Relaxed crystal structures

SrCaLaBiO6 (P21), relaxed in r2SCAN+rVV10:
{"group": "P2_1", "cell": {"a": 5.823, "b": 6.033, "c": 10.226, "beta": 124.85}, "sites": [["Bi", "2a", 0.0019, 0, 0.7499], ["Ca", "2a", 0.5058, 0.0019, 0.2559], ["Sr", "2a", 0.238, 0.9514, 0.5022], ["La", "2a", 0.7611, 0.0555, 0.9995], ["O", "2a", 0.3534, 0.9564, 0.9917], ["O", "2a", 0.6644, 0.0457, 0.5159], ["O", "2a", 0.2635, 0.1805, 0.7127], ["O", "2a", 0.7785, 0.809, 0.8157], ["O", "2a", 0.8728, 0.2024, 0.296], ["O", "2a", 0.1172, 0.7829, 0.178]]}

Sr2Bi4Ti5O18 (P1), relaxed in r2SCAN+rVV10:
{"group": "P1", "cell": {"a": 5.453, "b": 5.464, "c": 24.436, "alpha": 96.48, "beta": 90.12, "gamma": 90.44}, "sites": [["Sr", "1a", 0, 0, 0], ["Sr", "1a", -0.0007, 0.1659, 0.3329], ["Sr", "1a", 0.4917, 0.6679, 0.3336], ["Sr", "1a", 0.5014, 0.5857, 0.1708], ["Bi", "1a", 0.0028, 0.2057, 0.5033], ["Bi", "1a", 0.017, 0.0428, 0.1641], ["Bi", "1a", 0.0254, 0.8432, 0.7999], ["Bi", "1a", 0.4871, 0.3461, 0.7992], ["Bi", "1a", 0.4968, 0.7051, 0.5035], ["Bi", "1a", 0.5237, 0.4724, 0.9852], ["Bi", "1a", 0.5254, 0.7862, 0.6956], ["Bi", "1a", 0.9816, 0.2866, 0.6962], ["Ti", "1a", 0, 0.5389, 0.0854], ["Ti", "1a", 0.0084, 0.4582, 0.9121], ["Ti", "1a", 0.4936, 0.9475, 0.9121], ["Ti", "1a", 0.4979, 0.1291, 0.2525], ["Ti", "1a", 0.4969, 0.207, 0.4135], ["Ti", "1a", 0.4982, 0.2936, 0.5856], ["Ti", "1a", 0.5042, 0.0531, 0.0856], ["Ti", "1a", 1.001, 0.7946, 0.5857], ["Ti", "1a", 0.9979, 0.7067, 0.414], ["Ti", "1a", 0.9957, 0.6263, 0.2537], ["O", "1a", 0.0321, 0.6397, 0.1735], ["O", "1a", 0.0345, 0.4339, 0.8405], ["O", "1a", 0.0537, 0.7953, 0.4946], ["O", "1a", 0.1982, 0.8561, 0.0874], ["O", "1a", 0.2213, 0.4577, 0.407], ["O", "1a", 0.2048, 0.1024, 0.5813], ["O", "1a", 0.2506, 0.2228, 0.9314], ["O", "1a", 0.2325, 0.391, 0.2594], ["O", "1a", 0.2546, 0.8904, 0.2625], ["O", "1a", 0.244, 0.0903, 0.7479], ["O", "1a", 0.2594, 0.5888, 0.748], ["O", "1a", 0.2494, 0.7166, 0.9333], ["O", "1a", 0.2865, 0.6012, 0.581], ["O", "1a", 0.2653, 0.9579, 0.4062], ["O", "1a", 0.2718, 0.3451, 0.0884], ["O", "1a", 0.4345, 0.0931, 0.1735], ["O", "1a", 0.4344, 0.2914, 0.4946], ["O", "1a", 0.4603, 0.9181, 0.8405], ["O", "1a", 0.5246, 0.039, 0.0111], ["O", "1a", 0.535, 0.1951, 0.3349], ["O", "1a", 0.5565, 0.3461, 0.6573], ["O", "1a", 0.7143, 0.5177, 0.4238], ["O", "1a", 0.7206, 0.8005, 0.0982], ["O", "1a", 0.7369, 0.224, 0.9244], ["O", "1a", 0.7279, 0.4079, 0.2472], ["O", "1a", 0.7255, 0.0351, 0.5635], ["O", "1a", 0.7436, 0.0931, 0.7497], ["O", "1a", 0.7554, 0.9078, 0.2479], ["O", "1a", 0.7586, 0.5916, 0.7496], ["O", "1a", 0.7415, 0.7104, 0.9264], ["O", "1a", 0.7652, 0.5363, 0.5627], ["O", "1a", 0.7706, 0.2923, 0.102], ["O", "1a", 0.7737, 0.0163, 0.4225], ["O", "1a", 0.9409, 0.8427, 0.6575], ["O", "1a", 0.9507, 0.5012, 0.0109], ["O", "1a", 0.9522, 0.6868, 0.3346]]}
